Relaxed structures from a DFT study of these cases:
- (benzene)(1,3-cyclohexadiene)ruthenium adsorbed on a full inhibitor layer of acetic acid (bound by AcOH → C2H3O2* + ½ H2; 5.6 per nm²) on bare TiN(100)
- the reaction [C2H3O2]* + Ru(C6H6)(chd) → [C2H3O2]Ru(C6H6)* + chd (Ru(C6H6)(chd) = (benzene)(1,3-cyclohexadiene)ruthenium) at a full inhibitor layer of acetic acid (bound by AcOH → C2H3O2* + ½ H2; 5.6 per nm²) on bare TiN(100)
- the reaction Ru(C6H6)(chd) → Ru(chd)* + C6H6* (Ru(C6H6)(chd) = (benzene)(1,3-cyclohexadiene)ruthenium) at a full inhibitor layer of acetic acid (bound by AcOH → C2H3O2* + ½ H2; 5.6 per nm²) on bare TiN(100)
- (benzene)(1,3-cyclohexadiene)ruthenium adsorbed on a full inhibitor layer of acetic acid (bound by AcOH → C2H3O2* + ½ H2; 5.6 per nm²), less one molecule per cell, on bare TiN(100)
- the reaction Ru(C6H6)(chd) → Ru(chd)* + C6H6* (Ru(C6H6)(chd) = (benzene)(1,3-cyclohexadiene)ruthenium) at a full inhibitor layer of acetic acid (bound by AcOH → C2H3O2* + ½ H2; 5.6 per nm²), less one molecule per cell, on bare TiN(100)
- the reaction [C2H3O2]* + Ru(C6H6)(chd) → [C2H3O2]Ru(C6H6)* + chd (Ru(C6H6)(chd) = (benzene)(1,3-cyclohexadiene)ruthenium) at a full inhibitor layer of acetic acid (bound by AcOH → C2H3O2* + ½ H2; 5.6 per nm²), less one molecule per cell, on bare TiN(100)

They can include metastable forms and reference structures, such as a clean host or a free molecule. Learned potentials proposed many of the starting structures, and made any amorphous part.

A slab (C32H44N80O20RuTi80), relaxed in r2SCAN+rVV10 with the first 80 atoms held:
257
Lattice="13.3585 0 0 0 13.3585 0 0 0 30" pbc="T T F"
N 0 0 6
N 6.679 0 6
Ti 4.676 0.668 6
Ti 11.355 0.668 6
N 2.672 1.336 6
N 9.351 1.336 6
Ti 0.668 2.004 6
Ti 7.347 2.004 6
N 5.343 2.672 6
N 12.023 2.672 6
Ti 3.34 3.34 6
Ti 10.019 3.34 6
N 1.336 4.008 6
N 8.015 4.008 6
Ti 6.011 4.676 6
Ti 12.691 4.676 6
N 4.008 5.343 6
N 10.687 5.343 6
Ti 2.004 6.011 6
Ti 8.683 6.011 6
N 0 6.679 6
N 6.679 6.679 6
Ti 4.676 7.347 6
Ti 11.355 7.347 6
N 2.672 8.015 6
N 9.351 8.015 6
Ti 0.668 8.683 6
Ti 7.347 8.683 6
N 5.343 9.351 6
N 12.023 9.351 6
Ti 3.34 10.019 6
Ti 10.019 10.019 6
N 1.336 10.687 6
N 8.015 10.687 6
Ti 6.011 11.355 6
Ti 12.691 11.355 6
N 4.008 12.023 6
N 10.687 12.023 6
Ti 2.004 12.691 6
Ti 8.683 12.691 6
Ti 0 0 8.112
Ti 6.679 0 8.112
N 4.676 0.668 8.112
N 11.355 0.668 8.112
Ti 2.672 1.336 8.112
Ti 9.351 1.336 8.112
N 0.668 2.004 8.112
N 7.347 2.004 8.112
Ti 5.343 2.672 8.112
Ti 12.023 2.672 8.112
N 3.34 3.34 8.112
N 10.019 3.34 8.112
Ti 1.336 4.008 8.112
Ti 8.015 4.008 8.112
N 6.011 4.676 8.112
N 12.691 4.676 8.112
Ti 4.008 5.343 8.112
Ti 10.687 5.343 8.112
N 2.004 6.011 8.112
N 8.683 6.011 8.112
Ti 0 6.679 8.112
Ti 6.679 6.679 8.112
N 4.676 7.347 8.112
N 11.355 7.347 8.112
Ti 2.672 8.015 8.112
Ti 9.351 8.015 8.112
N 0.668 8.683 8.112
N 7.347 8.683 8.112
Ti 5.343 9.351 8.112
Ti 12.023 9.351 8.112
N 3.34 10.019 8.112
N 10.019 10.019 8.112
Ti 1.336 10.687 8.112
Ti 8.015 10.687 8.112
N 6.011 11.355 8.112
N 12.691 11.355 8.112
Ti 4.008 12.023 8.112
Ti 10.687 12.023 8.112
N 2.004 12.691 8.112
N 8.683 12.691 8.112
Ti 4.679 0.673 10.22
Ti 11.354 0.665 10.228
N 2.671 1.344 10.249
Ti 0.659 2.011 10.227
Ti 7.359 1.995 10.222
N 5.348 2.672 10.249
Ti 3.338 3.347 10.224
Ti 10.025 3.342 10.231
Ti 6.011 4.676 10.21
Ti 1.998 6.009 10.233
Ti 8.684 6.004 10.225
N 6.675 6.679 10.25
Ti 11.363 7.341 10.228
Ti 4.664 7.356 10.222
Ti 0.669 8.687 10.23
Ti 7.344 8.677 10.221
Ti 3.341 10.024 10.231
Ti 10.012 10.009 10.219
Ti 6.012 11.354 10.216
Ti 12.69 11.355 10.216
Ti 2.01 12.699 10.217
Ti 8.682 12.685 10.231
N 0.001 0.002 10.252
N 9.356 1.332 10.26
N 12.02 2.673 10.266
N 1.333 4.008 10.268
N 8.017 4.003 10.253
Ti 12.691 4.676 10.254
N 4.006 5.348 10.253
N 10.69 5.343 10.266
N 0.003 6.679 10.267
N 2.667 8.019 10.261
N 9.352 8.007 10.252
N 12.021 9.35 10.253
N 5.342 9.352 10.255
N 1.339 10.692 10.254
N 8.013 10.683 10.253
N 4.01 12.026 10.252
N 10.683 12.018 10.253
N 6.681 13.357 10.255
N 6.012 4.675 12.239
N 6.012 11.354 12.246
N 12.69 11.356 12.247
N 11.366 0.631 12.29
N 4.67 0.703 12.281
N 0.647 1.991 12.291
N 7.365 1.973 12.29
N 3.372 3.357 12.294
N 10.007 3.36 12.301
N 2.017 5.991 12.305
N 8.651 5.993 12.294
N 4.658 7.378 12.291
N 11.376 7.36 12.294
N 7.353 8.648 12.282
N 0.656 8.723 12.29
N 9.99 9.995 12.282
N 2.032 12.714 12.28
Ti 2.683 1.35 12.352
Ti 9.354 1.319 12.376
Ti 5.355 2.681 12.353
Ti 12.009 2.677 12.387
Ti 1.339 3.993 12.395
Ti 8.014 4.002 12.358
N 12.691 4.676 12.401
Ti 4.008 5.35 12.359
Ti 10.688 5.355 12.39
Ti 0.014 6.674 12.385
Ti 6.666 6.67 12.354
Ti 2.669 8.034 12.375
Ti 9.343 7.997 12.357
Ti 5.34 9.358 12.367
Ti 12.022 9.359 12.358
N 3.343 10.033 12.358
Ti 1.341 10.71 12.36
Ti 8.009 10.671 12.361
Ti 4.013 12.036 12.361
Ti 10.681 12.004 12.358
N 8.679 12.678 12.357
Ti -0.001 13.354 12.357
Ti 6.683 13.351 12.367
O 9.704 1.411 14.383
O 2.577 1.64 14.365
O 11.726 2.391 14.406
O 5.692 2.806 14.381
O 1.562 3.645 14.41
O 7.706 3.805 14.38
O 4.316 5.542 14.375
O 10.454 5.673 14.405
O 6.331 6.539 14.385
O 0.294 6.976 14.403
O 9.428 7.675 14.38
O 2.313 7.958 14.388
O 5.696 9.485 14.384
O 11.811 9.651 14.377
O 7.725 10.453 14.379
O 1.214 11.067 14.388
O 10.787 11.651 14.386
O 4.3 12.252 14.375
O 0.19 13.066 14.373
O 6.328 13.222 14.384
C 10.794 1.729 14.945
C 1.214 7.662 14.939
C 11.184 10.592 14.948
C 2.12 2.656 14.965
C 6.741 3.223 14.952
C 5.284 6.113 14.953
C 9.834 6.626 14.962
C 6.743 9.903 14.956
C 0.779 12.109 14.955
C 5.281 12.799 14.954
H 13.046 5.506 16.14
H 0.617 9.268 16.097
H 11.011 0.129 16.266
C 10.993 1.218 16.342
C 0.953 8.246 16.294
C 6.866 2.969 16.427
C 5.16 6.334 16.433
C 9.535 6.477 16.422
C 6.836 9.704 16.441
C 10.867 10.401 16.402
C 0.974 12.244 16.438
C 5.189 12.988 16.441
H 7.289 1.967 16.538
C 2.253 2.684 16.458
H 8.861 5.623 16.531
H 10.144 9.583 16.462
H 4.878 0.663 16.613
H 4.702 7.319 16.568
H 7.159 8.673 16.606
H 1.586 13.131 16.616
H 11.925 1.578 16.768
H 2.867 1.856 16.805
H 2.687 3.636 16.761
H 9.062 7.371 16.821
H 0.17 7.711 16.827
H 10.432 11.297 16.838
H 1.261 2.628 16.91
H 5.889 2.984 16.908
H 7.543 3.683 16.892
H 11.211 4.028 16.932
H 4.508 5.586 16.882
H 6.138 6.341 16.911
H 1.871 8.305 16.879
H 5.858 9.826 16.905
H 7.568 10.379 16.88
H 1.463 11.368 16.855
H 4.447 12.319 16.871
H 0.01 12.415 16.922
H 6.164 12.849 16.905
H 10.144 1.493 16.97
H 10.447 6.25 16.976
H 11.758 10.093 16.951
C 13.118 5.026 17.11
C 12.076 4.187 17.564
H 1.632 5.966 17.645
C 0.863 5.271 17.957
H 11.277 8.129 18.199
C 12.178 3.541 18.822
C 11.539 7.648 19.135
H 11.37 2.913 19.176
C 0.994 4.602 19.209
Ru 12.433 5.714 19.166
H 0.22 8.307 19.201
H 9.695 6.467 19.359
C 13.329 3.733 19.633
H 1.851 4.788 19.842
C 10.663 6.725 19.776
C 12.821 7.762 19.761
H 0.029 3.261 20.605
C 11.236 6.087 20.923
H 10.682 5.241 21.325
C 12.924 7.9 21.267
H 0.601 7.727 21.57
H 12.686 8.931 21.564
C 11.986 6.903 21.957
H 12.552 6.225 22.601
H 11.273 7.422 22.611

A slab (C32H44N80O20RuTi80), relaxed in r2SCAN+rVV10 with the first 80 atoms held:
257
Lattice="13.3585 0 0 0 13.3585 0 0 0 30" pbc="T T F"
N 0 0 6
N 6.679 0 6
Ti 4.676 0.668 6
Ti 11.355 0.668 6
N 2.672 1.336 6
N 9.351 1.336 6
Ti 0.668 2.004 6
Ti 7.347 2.004 6
N 5.343 2.672 6
N 12.023 2.672 6
Ti 3.34 3.34 6
Ti 10.019 3.34 6
N 1.336 4.008 6
N 8.015 4.008 6
Ti 6.011 4.676 6
Ti 12.691 4.676 6
N 4.008 5.343 6
N 10.687 5.343 6
Ti 2.004 6.011 6
Ti 8.683 6.011 6
N 0 6.679 6
N 6.679 6.679 6
Ti 4.676 7.347 6
Ti 11.355 7.347 6
N 2.672 8.015 6
N 9.351 8.015 6
Ti 0.668 8.683 6
Ti 7.347 8.683 6
N 5.343 9.351 6
N 12.023 9.351 6
Ti 3.34 10.019 6
Ti 10.019 10.019 6
N 1.336 10.687 6
N 8.015 10.687 6
Ti 6.011 11.355 6
Ti 12.691 11.355 6
N 4.008 12.023 6
N 10.687 12.023 6
Ti 2.004 12.691 6
Ti 8.683 12.691 6
Ti 0 0 8.112
Ti 6.679 0 8.112
N 4.676 0.668 8.112
N 11.355 0.668 8.112
Ti 2.672 1.336 8.112
Ti 9.351 1.336 8.112
N 0.668 2.004 8.112
N 7.347 2.004 8.112
Ti 5.343 2.672 8.112
Ti 12.023 2.672 8.112
N 3.34 3.34 8.112
N 10.019 3.34 8.112
Ti 1.336 4.008 8.112
Ti 8.015 4.008 8.112
N 6.011 4.676 8.112
N 12.691 4.676 8.112
Ti 4.008 5.343 8.112
Ti 10.687 5.343 8.112
N 2.004 6.011 8.112
N 8.683 6.011 8.112
Ti 0 6.679 8.112
Ti 6.679 6.679 8.112
N 4.676 7.347 8.112
N 11.355 7.347 8.112
Ti 2.672 8.015 8.112
Ti 9.351 8.015 8.112
N 0.668 8.683 8.112
N 7.347 8.683 8.112
Ti 5.343 9.351 8.112
Ti 12.023 9.351 8.112
N 3.34 10.019 8.112
N 10.019 10.019 8.112
Ti 1.336 10.687 8.112
Ti 8.015 10.687 8.112
N 6.011 11.355 8.112
N 12.691 11.355 8.112
Ti 4.008 12.023 8.112
Ti 10.687 12.023 8.112
N 2.004 12.691 8.112
N 8.683 12.691 8.112
Ti 4.677 0.673 10.222
Ti 11.356 0.664 10.228
Ti 0.659 2.011 10.231
Ti 7.355 1.995 10.218
N 5.346 2.672 10.249
Ti 3.338 3.346 10.225
Ti 10.026 3.342 10.228
N 8.017 4.003 10.25
Ti 6.011 4.676 10.208
Ti 1.997 6.01 10.23
Ti 8.685 6.006 10.224
N 6.676 6.679 10.25
Ti 11.364 7.341 10.229
Ti 4.666 7.357 10.221
Ti 0.668 8.687 10.23
Ti 7.346 8.677 10.223
Ti 3.341 10.025 10.232
Ti 10.013 10.008 10.22
Ti 6.011 11.354 10.216
Ti 12.691 11.355 10.217
Ti 2.01 12.702 10.221
Ti 8.681 12.682 10.229
N 0.002 0.002 10.254
N 2.67 1.344 10.256
N 9.354 1.331 10.25
N 12.02 2.672 10.271
N 1.333 4.009 10.267
Ti 12.691 4.674 10.255
N 4.006 5.348 10.251
N 10.69 5.343 10.263
N 0.002 6.679 10.267
N 2.668 8.02 10.257
N 9.352 8.007 10.255
N 12.021 9.35 10.254
N 5.342 9.353 10.255
N 1.339 10.693 10.255
N 8.014 10.682 10.253
N 4.008 12.026 10.253
N 10.684 12.017 10.253
N 6.68 13.356 10.254
N 6.012 4.675 12.238
N 6.011 11.354 12.248
N 12.691 11.355 12.249
N 11.364 0.63 12.292
N 4.67 0.704 12.283
N 0.644 1.992 12.304
N 7.362 1.974 12.284
N 3.373 3.359 12.288
N 10.005 3.358 12.297
N 2.016 5.994 12.299
N 8.653 5.992 12.295
N 4.659 7.377 12.289
N 11.378 7.361 12.296
N 7.355 8.646 12.285
N 0.657 8.722 12.293
N 9.991 9.994 12.287
N 2.033 12.718 12.288
Ti 9.343 1.318 12.354
Ti 2.677 1.355 12.367
Ti 5.362 2.681 12.351
Ti 12.001 2.664 12.396
Ti 1.328 4 12.387
Ti 8.015 4.006 12.352
N 12.691 4.673 12.403
Ti 4.01 5.349 12.353
Ti 10.693 5.349 12.381
Ti 0.016 6.684 12.388
Ti 6.665 6.67 12.355
Ti 2.673 8.031 12.369
Ti 9.345 7.993 12.366
Ti 5.342 9.359 12.367
Ti 12.019 9.36 12.361
N 3.345 10.033 12.358
Ti 1.34 10.706 12.361
Ti 8.011 10.672 12.361
Ti 4.013 12.038 12.362
Ti 10.682 12.006 12.36
N 8.677 12.674 12.354
Ti 6.68 13.349 12.364
Ti 0.002 13.352 12.362
O 9.637 1.404 14.355
O 2.623 1.707 14.39
O 11.661 2.376 14.42
O 5.714 2.805 14.388
O 1.619 3.717 14.4
O 7.723 3.811 14.365
O 4.315 5.537 14.369
O 10.489 5.666 14.391
O 6.328 6.537 14.385
O 0.309 6.972 14.415
O 9.459 7.665 14.389
O 2.339 7.936 14.371
O 5.7 9.483 14.387
O 11.828 9.666 14.382
O 7.728 10.451 14.377
O 1.236 11.061 14.392
O 10.815 11.673 14.38
O 4.299 12.256 14.377
O 0.211 13.062 14.381
O 6.329 13.222 14.383
C 2.304 2.804 14.943
C 6.773 3.214 14.947
C 1.262 7.607 14.95
C 10.698 1.746 14.951
C 5.277 6.117 14.951
C 9.916 6.635 14.967
C 6.751 9.894 14.956
C 11.253 10.636 14.955
C 0.834 12.119 14.953
C 5.282 12.804 14.955
H 3.928 3.2 16.172
C 2.854 3.053 16.314
H 12.692 3.339 16.26
C 10.825 1.346 16.388
C 6.952 2.94 16.412
C 5.136 6.363 16.425
C 9.719 6.53 16.449
C 1.133 8.037 16.382
H 1.464 9.073 16.45
C 6.869 9.678 16.437
C 11.035 10.531 16.437
C 1.146 12.308 16.41
C 5.177 12.998 16.44
H 11.767 0.806 16.503
H 7.556 2.03 16.487
H 4.715 7.367 16.534
H 1.933 13.065 16.467
H 4.67 0.595 16.601
H 8.713 6.129 16.609
H 7.357 8.709 16.579
H 10.057 10.061 16.576
H 9.99 0.711 16.677
H 12.884 5.764 16.7
H 0.107 7.936 16.73
H 2.414 3.936 16.767
H 6.002 2.769 16.913
H 7.504 3.75 16.887
H 4.45 5.649 16.875
H 10.44 5.845 16.893
H 6.106 6.346 16.919
H 9.771 7.513 16.915
H 5.887 9.643 16.904
H 11.793 9.9 16.899
H 7.491 10.449 16.889
H 1.499 11.386 16.865
H 11.005 11.518 16.895
H 4.573 12.21 16.887
H 0.273 12.693 16.939
H 6.164 13.049 16.897
H 2.709 2.182 16.955
H 10.871 2.231 17.026
H 1.794 7.426 16.999
C 13.091 3.679 17.209
C 13.197 5.063 17.465
H 13.301 1.697 18.049
H 9.421 3.867 18.143
C 0.099 2.757 18.212
C 0.395 5.515 18.69
H 0.461 6.575 18.902
C 9.941 3.934 19.093
Ru 12.058 4.159 19.179
H 10 6.132 19.222
H 10.417 1.848 19.284
C 0.676 3.195 19.441
C 0.826 4.58 19.665
C 10.262 5.189 19.689
C 10.481 2.807 19.796
H 0.969 2.48 20.199
H 1.212 4.932 20.614
C 11.072 5.08 20.865
H 11.503 6.01 21.234
C 10.355 2.725 21.304
H 9.33 2.438 21.578
H 11.005 1.927 21.674
C 10.733 4.069 21.941
H 11.597 3.951 22.602
H 9.917 4.451 22.57

A slab (C32H44N80O20RuTi80), relaxed in r2SCAN+rVV10 with the first 80 atoms held:
257
Lattice="13.3585 0 0 0 13.3585 0 0 0 30" pbc="T T F"
N 0 0 6
N 6.679 0 6
Ti 4.676 0.668 6
Ti 11.355 0.668 6
N 2.672 1.336 6
N 9.351 1.336 6
Ti 0.668 2.004 6
Ti 7.347 2.004 6
N 5.343 2.672 6
N 12.023 2.672 6
Ti 3.34 3.34 6
Ti 10.019 3.34 6
N 1.336 4.008 6
N 8.015 4.008 6
Ti 6.011 4.676 6
Ti 12.691 4.676 6
N 4.008 5.343 6
N 10.687 5.343 6
Ti 2.004 6.011 6
Ti 8.683 6.011 6
N 0 6.679 6
N 6.679 6.679 6
Ti 4.676 7.347 6
Ti 11.355 7.347 6
N 2.672 8.015 6
N 9.351 8.015 6
Ti 0.668 8.683 6
Ti 7.347 8.683 6
N 5.343 9.351 6
N 12.023 9.351 6
Ti 3.34 10.019 6
Ti 10.019 10.019 6
N 1.336 10.687 6
N 8.015 10.687 6
Ti 6.011 11.355 6
Ti 12.691 11.355 6
N 4.008 12.023 6
N 10.687 12.023 6
Ti 2.004 12.691 6
Ti 8.683 12.691 6
Ti 0 0 8.112
Ti 6.679 0 8.112
N 4.676 0.668 8.112
N 11.355 0.668 8.112
Ti 2.672 1.336 8.112
Ti 9.351 1.336 8.112
N 0.668 2.004 8.112
N 7.347 2.004 8.112
Ti 5.343 2.672 8.112
Ti 12.023 2.672 8.112
N 3.34 3.34 8.112
N 10.019 3.34 8.112
Ti 1.336 4.008 8.112
Ti 8.015 4.008 8.112
N 6.011 4.676 8.112
N 12.691 4.676 8.112
Ti 4.008 5.343 8.112
Ti 10.687 5.343 8.112
N 2.004 6.011 8.112
N 8.683 6.011 8.112
Ti 0 6.679 8.112
Ti 6.679 6.679 8.112
N 4.676 7.347 8.112
N 11.355 7.347 8.112
Ti 2.672 8.015 8.112
Ti 9.351 8.015 8.112
N 0.668 8.683 8.112
N 7.347 8.683 8.112
Ti 5.343 9.351 8.112
Ti 12.023 9.351 8.112
N 3.34 10.019 8.112
N 10.019 10.019 8.112
Ti 1.336 10.687 8.112
Ti 8.015 10.687 8.112
N 6.011 11.355 8.112
N 12.691 11.355 8.112
Ti 4.008 12.023 8.112
Ti 10.687 12.023 8.112
N 2.004 12.691 8.112
N 8.683 12.691 8.112
N 0.004 -0.001 10.243
Ti 4.678 0.673 10.227
Ti 11.352 0.663 10.221
Ti 0.664 2.009 10.222
Ti 7.358 1.996 10.218
Ti 3.341 3.346 10.229
Ti 10.027 3.339 10.222
N 8.017 4.003 10.243
Ti 6.008 4.677 10.208
Ti 12.692 4.675 10.243
Ti 2 6.017 10.245
Ti 8.684 6.006 10.215
N 6.673 6.681 10.248
Ti 11.366 7.341 10.227
Ti 4.662 7.36 10.226
Ti 0.666 8.69 10.232
Ti 7.34 8.679 10.223
Ti 10.012 10.007 10.216
Ti 6.006 11.353 10.218
Ti 12.69 11.351 10.22
Ti 2.019 12.697 10.224
Ti 8.683 12.683 10.229
N 6.682 13.356 10.25
N 2.674 1.344 10.253
N 9.356 1.33 10.255
N 5.349 2.673 10.255
N 12.023 2.671 10.258
N 1.336 4.01 10.262
N 10.69 5.343 10.26
N 4.004 5.351 10.254
N 0.003 6.679 10.266
N 2.665 8.024 10.268
N 9.351 8.006 10.252
N 12.02 9.349 10.253
N 5.339 9.354 10.261
Ti 3.338 10.025 10.258
N 1.339 10.694 10.261
N 8.012 10.683 10.252
N 4.011 12.026 10.265
N 10.684 12.016 10.254
N 6.014 4.676 12.236
N 6.015 11.354 12.246
Ti 0.007 0.003 12.326
N 11.366 0.632 12.285
N 4.675 0.708 12.288
N 0.647 1.989 12.285
N 7.371 1.976 12.277
N 3.373 3.358 12.306
N 10.01 3.356 12.285
Ti 8.02 4.007 12.336
N 2.02 6 12.325
N 8.652 5.992 12.275
Ti 6.666 6.675 12.347
N 4.657 7.38 12.294
N 11.373 7.355 12.303
N 7.353 8.646 12.282
N 0.641 8.722 12.295
N 9.986 9.99 12.268
N 12.688 11.352 12.253
N 2.036 12.71 12.299
Ti 2.687 1.35 12.361
Ti 9.364 1.317 12.368
Ti 5.362 2.686 12.363
Ti 12.01 2.669 12.373
Ti 1.337 3.991 12.374
N 12.687 4.672 12.371
Ti 10.694 5.346 12.375
Ti 4.01 5.358 12.356
Ti 13.356 6.685 12.382
Ti 9.347 7.988 12.358
Ti 2.65 8.055 12.379
Ti 5.336 9.357 12.381
Ti 12.024 9.353 12.363
N 3.339 10.041 12.416
Ti 1.336 10.721 12.356
Ti 8.008 10.67 12.361
Ti 4.02 12.035 12.391
Ti 10.683 12.003 12.362
N 8.684 12.678 12.355
Ti 6.696 13.353 12.355
O 7.767 3.811 14.346
O 0.111 13.047 14.324
O 9.703 1.457 14.388
O 2.524 1.622 14.387
O 11.711 2.469 14.384
O 5.768 2.788 14.411
O 1.479 3.61 14.391
O 4.362 5.49 14.377
O 10.407 5.618 14.387
O 6.371 6.496 14.38
O 0.338 6.779 14.412
O 9.387 7.619 14.386
O 2.236 7.982 14.45
O 5.726 9.449 14.398
O 11.747 9.598 14.373
O 7.745 10.433 14.371
O 10.729 11.598 14.383
O 4.351 12.317 14.417
O 6.392 13.249 14.351
O 1.065 11.023 14.521
C 6.859 3.155 14.936
C 9.722 6.526 14.938
C 1.443 7.078 14.938
C 6.804 9.812 14.949
C 11.045 10.499 14.924
C 5.321 12.93 14.948
C 10.728 1.922 14.964
C 1.979 2.603 14.97
C 5.384 5.953 14.956
C 0.403 12.027 14.991
H 2.161 5.282 15.627
Ru 2.19 9.715 15.96
C 1.932 6.252 16.071
H 8.125 6.184 16.228
H 9.746 9.46 16.169
H 4.754 1.016 16.332
H 7.635 1.779 16.295
H 12.289 4.829 16.315
C 9.207 6.281 16.323
H 12.023 7.313 16.335
C 10.533 10.204 16.299
C 5.208 0.022 16.372
C 7.153 2.759 16.353
H 7.69 8.584 16.386
C 7.024 9.45 16.388
C 13.247 12.022 16.394
H 12.223 12.395 16.368
C 10.785 1.842 16.461
C 1.956 2.589 16.472
C 5.466 5.819 16.452
H 2.827 6.676 16.505
H 4.637 10.69 16.567
H 6.292 5.153 16.698
H 9.633 5.376 16.746
H 6.194 0.109 16.82
H 10.127 1.059 16.832
H 1.954 1.565 16.842
H 11.812 1.677 16.782
H 2.87 3.076 16.827
H 1.105 3.153 16.85
H 7.858 3.455 16.804
H 1.154 6.097 16.815
H 10.119 11.093 16.768
H 6.248 2.669 16.949
H 10.461 2.805 16.866
H 4.547 5.417 16.868
H 5.7 6.786 16.898
H 6.098 9.181 16.883
H 11.315 9.757 16.91
H 7.525 10.26 16.916
H 13.32 11.042 16.857
H 9.423 7.13 16.973
H 2.707 12.278 16.981
H 0.475 12.725 16.986
H 4.571 12.737 16.965
C 3.741 10.372 17.08
H 4.194 8.213 17.18
C 12.236 5.339 17.273
C 12.181 6.798 17.277
C 3.486 9.004 17.392
C 2.629 11.263 17.357
C 2.142 8.781 17.88
H 1.806 7.757 17.978
H 12.213 3.576 18.439
C 12.204 4.66 18.43
C 12.406 7.483 18.406
H 12.45 8.566 18.398
C 1.867 11.03 18.595
C 1.601 9.744 18.857
H 1.579 11.846 19.251
C 12.062 5.395 19.733
H 0.481 6.626 19.716
C 12.745 6.759 19.675
H 1.093 9.404 19.754
H 10.989 5.535 19.939
H 12.457 4.804 20.562
H 12.481 7.355 20.552
